Relaxed structures from a DFT study of one Ca atom on free-standing monolayer 1H-MoSe2 with one Se vacancy in the upper face

They can include metastable forms and reference structures, such as a clean host or a free molecule. Learned potentials proposed many of the starting structures, and made any amorphous part.

A slab (CaMo27Se53), relaxed in r2SCAN+rVV10:
81
Lattice="14.8664 8.5831 0 -14.8664 8.5831 0 0 0 17" pbc="T T F"
Se -14.848 8.572 6.416
Se -1.641 2.885 6.513
Se 1.679 2.886 6.513
Se -11.51 8.562 6.514
Se 11.546 8.561 6.512
Se -1.66 14.269 6.512
Se 1.697 14.269 6.512
Se -4.938 2.85 6.601
Se -9.871 5.699 6.587
Se -6.58 5.709 6.615
Se -3.289 5.713 6.608
Se 0.019 5.735 6.587
Se 3.326 5.714 6.608
Se 6.617 5.709 6.615
Se -8.236 8.573 6.609
Se -4.937 8.571 6.624
Se -1.637 8.579 6.614
Se 1.674 8.58 6.614
Se 4.974 8.572 6.624
Se 8.273 8.573 6.608
Se -9.891 11.433 6.602
Se -6.594 11.425 6.615
Se -3.286 11.427 6.608
Se 0.019 11.431 6.6
Se 3.323 11.428 6.608
Se 6.631 11.426 6.615
Se -4.958 14.281 6.587
Mo -13.226 9.511 8.081
Mo 13.261 9.508 8.081
Mo 0.018 15.28 8.08
Mo -3.269 3.784 8.243
Mo 0.019 3.79 8.198
Mo 3.307 3.785 8.243
Mo -11.556 6.671 8.198
Mo -9.916 9.521 8.243
Mo 9.953 9.521 8.243
Mo -1.625 12.408 8.242
Mo 1.662 12.409 8.242
Mo -3.273 15.254 8.197
Mo -6.583 3.8 8.27
Mo -8.242 6.663 8.262
Mo -4.932 6.659 8.277
Mo -1.632 6.663 8.261
Mo 1.669 6.663 8.261
Mo 4.97 6.66 8.278
Mo 8.279 6.663 8.262
Mo -6.595 9.523 8.277
Mo -3.283 9.531 8.277
Mo 0.019 9.531 8.269
Mo 3.321 9.532 8.277
Mo 6.632 9.524 8.277
Mo -8.246 12.383 8.27
Mo -4.936 12.387 8.261
Mo 4.974 12.388 8.262
Se -4.915 2.837 9.909
Se -1.569 2.751 9.852
Se 1.607 2.753 9.853
Se -9.922 5.728 9.894
Se -6.592 5.708 9.928
Se -3.27 5.684 9.918
Se 0.019 5.677 9.893
Se 3.308 5.685 9.918
Se 6.63 5.709 9.928
Se -11.661 8.566 9.852
Se -8.271 8.572 9.918
Se -4.937 8.571 9.934
Se -1.63 8.569 9.927
Se 1.667 8.569 9.928
Se 4.974 8.572 9.934
Se 8.308 8.572 9.918
Se 11.698 8.565 9.853
Se -9.914 11.42 9.909
Se -6.588 11.437 9.928
Se 6.626 11.437 9.928
Se -3.269 11.458 9.917
Se 0.019 11.457 9.908
Se 3.307 11.459 9.917
Se -4.907 14.31 9.893
Se -1.58 14.397 9.852
Se 1.617 14.397 9.852
Ca 0.019 17.154 10.584

A slab (CaMo27Se53), relaxed in r2SCAN+rVV10:
81
Lattice="14.8664 8.5831 0 -14.8664 8.5831 0 0 0 17" pbc="T T F"
Ca -0.001 15.224 5.849
Se -0.001 0.081 7.659
Se -1.674 2.9 7.739
Se 1.672 2.9 7.739
Se -11.506 8.597 7.713
Se 11.503 8.597 7.713
Se -1.746 14.258 7.713
Se 1.744 14.257 7.713
Se -4.967 2.873 7.81
Se 4.965 2.873 7.81
Se -9.856 5.715 7.792
Se -6.586 5.722 7.829
Se -3.305 5.73 7.822
Se -0.001 5.735 7.805
Se 3.303 5.73 7.822
Se 6.584 5.722 7.828
Se 9.854 5.715 7.792
Se -8.232 8.585 7.815
Se -4.953 8.577 7.837
Se -1.659 8.577 7.824
Se 1.656 8.577 7.824
Se 4.951 8.577 7.837
Se 8.229 8.585 7.815
Se -6.614 11.44 7.827
Se -3.327 11.418 7.808
Se -0.001 11.42 7.784
Se 3.324 11.418 7.808
Se 6.612 11.44 7.827
Mo -13.206 9.517 9.305
Mo 13.203 9.517 9.304
Mo -0.001 15.287 9.253
Mo -0.001 3.794 9.421
Mo -11.539 6.704 9.394
Mo 11.537 6.705 9.394
Mo -9.915 9.534 9.441
Mo 9.912 9.534 9.441
Mo -1.648 12.399 9.423
Mo 1.646 12.399 9.423
Mo -6.605 3.815 9.482
Mo -3.296 3.805 9.453
Mo 3.293 3.805 9.453
Mo 6.603 3.815 9.482
Mo -8.245 6.677 9.473
Mo -4.945 6.672 9.494
Mo -1.649 6.671 9.478
Mo 1.646 6.671 9.478
Mo 4.942 6.672 9.494
Mo 8.242 6.677 9.472
Mo -6.604 9.538 9.489
Mo -3.302 9.539 9.486
Mo -0.001 9.541 9.467
Mo 3.299 9.539 9.486
Mo 6.601 9.538 9.489
Mo -4.956 12.406 9.467
Mo 4.954 12.406 9.467
Se -1.594 14.419 11.005
Se 1.592 14.418 11.005
Se -1.605 2.751 11.057
Se 1.603 2.751 11.057
Se -9.937 5.749 11.102
Se -6.605 5.72 11.145
Se -3.285 5.692 11.138
Se -0.001 5.678 11.114
Se 3.282 5.692 11.138
Se 6.603 5.72 11.145
Se 9.935 5.75 11.102
Se -11.654 8.586 11.056
Se -8.282 8.587 11.129
Se -1.643 8.583 11.137
Se 1.641 8.583 11.137
Se 8.279 8.587 11.129
Se 11.651 8.586 11.056
Se -9.933 11.426 11.118
Se 9.931 11.426 11.118
Se -6.603 11.454 11.139
Se -3.28 11.477 11.119
Se -0.001 11.481 11.098
Se 3.278 11.477 11.119
Se 6.6 11.454 11.139
Se -4.949 8.585 11.151
Se 4.947 8.585 11.15

A slab (CaMo27Se53), relaxed in r2SCAN+rVV10:
81
Lattice="14.8664 8.5831 0 -14.8664 8.5831 0 0 0 17" pbc="T T F"
Ca 13.206 7.627 5.888
Se 0.097 0.056 7.607
Se -1.656 2.917 7.665
Se 1.692 2.916 7.69
Se 9.856 5.692 7.727
Se -11.495 8.591 7.69
Se 11.451 8.624 7.661
Se -1.673 14.19 7.66
Se 1.698 14.275 7.665
Se -4.984 2.893 7.757
Se 4.967 2.868 7.774
Se -9.883 5.716 7.759
Se -6.604 5.727 7.79
Se -3.308 5.733 7.776
Se 3.309 5.739 7.782
Se 6.583 5.721 7.784
Se 0.008 5.75 7.759
Se -8.241 8.58 7.782
Se -4.96 8.568 7.798
Se -1.654 8.576 7.787
Se 1.658 8.585 7.79
Se 4.939 8.588 7.798
Se 8.204 8.588 7.762
Se -6.621 11.425 7.784
Se -3.327 11.396 7.762
Se 0.014 11.405 7.757
Se 3.31 11.436 7.776
Se 6.599 11.446 7.787
Mo -1.629 0.947 9.215
Mo 0.006 15.283 9.215
Mo 1.669 0.963 9.266
Mo 11.554 6.671 9.314
Mo -6.611 3.817 9.439
Mo -3.292 3.796 9.394
Mo 0.01 3.804 9.362
Mo 3.3 3.815 9.414
Mo 6.606 3.814 9.44
Mo -11.567 6.691 9.363
Mo -8.258 6.676 9.44
Mo -1.647 6.667 9.434
Mo 1.652 6.677 9.44
Mo 8.253 6.678 9.415
Mo -9.912 9.534 9.414
Mo -3.306 9.527 9.447
Mo 0 9.534 9.439
Mo 6.597 9.541 9.447
Mo 9.887 9.549 9.384
Mo -4.957 12.393 9.415
Mo -1.654 12.373 9.384
Mo 1.642 12.419 9.394
Mo 4.949 12.407 9.434
Mo -4.951 6.664 9.453
Mo 4.948 6.68 9.453
Mo -6.608 9.529 9.453
Mo 3.295 9.548 9.453
Se -1.59 2.736 10.987
Se 1.607 2.772 11.019
Se 9.953 5.747 11.034
Se -11.661 8.59 11.019
Se 11.668 8.581 10.951
Se -1.601 14.4 10.951
Se 1.574 14.423 10.987
Se 4.938 2.851 11.083
Se -9.951 5.748 11.069
Se -6.612 5.716 11.106
Se -3.283 5.677 11.087
Se 0.002 5.675 11.068
Se 3.291 5.701 11.099
Se 6.617 5.726 11.096
Se -8.283 8.583 11.099
Se -4.952 8.573 11.112
Se -1.648 8.572 11.101
Se 1.644 8.582 11.107
Se 4.948 8.591 11.112
Se 8.282 8.586 11.079
Se 9.934 11.426 11.067
Se -6.599 11.451 11.096
Se -3.289 11.464 11.079
Se -0.005 11.475 11.066
Se 3.274 11.485 11.087
Se 6.599 11.454 11.101

A slab (CaMo27Se53), relaxed in r2SCAN+rVV10:
81
Lattice="14.8664 8.5831 0 -14.8664 8.5831 0 0 0 17" pbc="T T F"
Ca -13.209 7.627 5.887
Se -0.1 0.056 7.607
Se -1.694 2.916 7.69
Se 1.653 2.917 7.665
Se -9.859 5.692 7.727
Se -11.454 8.624 7.661
Se 11.493 8.591 7.69
Se 1.67 14.19 7.659
Se -1.701 14.275 7.665
Se -4.969 2.868 7.774
Se 4.981 2.893 7.757
Se -6.585 5.721 7.784
Se -3.312 5.739 7.782
Se 3.305 5.733 7.776
Se 6.601 5.727 7.79
Se 9.88 5.716 7.759
Se -0.01 5.751 7.759
Se -8.207 8.588 7.762
Se -4.942 8.588 7.798
Se -1.66 8.585 7.79
Se 1.652 8.576 7.787
Se 4.957 8.568 7.798
Se 8.239 8.58 7.782
Se -6.601 11.446 7.787
Se -3.313 11.436 7.776
Se -0.016 11.405 7.757
Se 3.325 11.396 7.762
Se 6.618 11.424 7.784
Mo 1.626 0.947 9.215
Mo -0.008 15.282 9.214
Mo -1.671 0.964 9.267
Mo -11.556 6.671 9.314
Mo -6.609 3.814 9.44
Mo -3.303 3.815 9.414
Mo -0.013 3.804 9.363
Mo 3.289 3.796 9.394
Mo 6.609 3.817 9.439
Mo -8.255 6.678 9.415
Mo -1.655 6.677 9.44
Mo 1.645 6.668 9.434
Mo 8.256 6.676 9.44
Mo 11.565 6.691 9.363
Mo -9.889 9.549 9.384
Mo -6.599 9.541 9.447
Mo -0.003 9.534 9.439
Mo 3.303 9.527 9.447
Mo 9.91 9.534 9.414
Mo -4.952 12.407 9.434
Mo -1.644 12.419 9.394
Mo 1.651 12.373 9.384
Mo 4.954 12.393 9.415
Mo -4.95 6.68 9.453
Mo 4.948 6.664 9.453
Mo -3.297 9.548 9.453
Mo 6.605 9.529 9.453
Se 1.587 2.736 10.987
Se -1.61 2.772 11.019
Se -9.956 5.747 11.034
Se -11.671 8.581 10.951
Se 11.659 8.59 11.019
Se -1.576 14.423 10.987
Se 1.599 14.399 10.951
Se -4.94 2.851 11.083
Se -6.619 5.726 11.096
Se -3.293 5.701 11.099
Se -0.004 5.676 11.068
Se 3.281 5.677 11.087
Se 6.61 5.717 11.106
Se 9.948 5.748 11.069
Se -8.285 8.586 11.079
Se -4.95 8.591 11.113
Se -1.646 8.583 11.107
Se 1.645 8.573 11.101
Se 4.95 8.574 11.113
Se 8.281 8.583 11.099
Se -9.937 11.426 11.067
Se -6.601 11.454 11.101
Se -3.277 11.485 11.087
Se 0.002 11.475 11.066
Se 3.287 11.464 11.079
Se 6.597 11.451 11.096
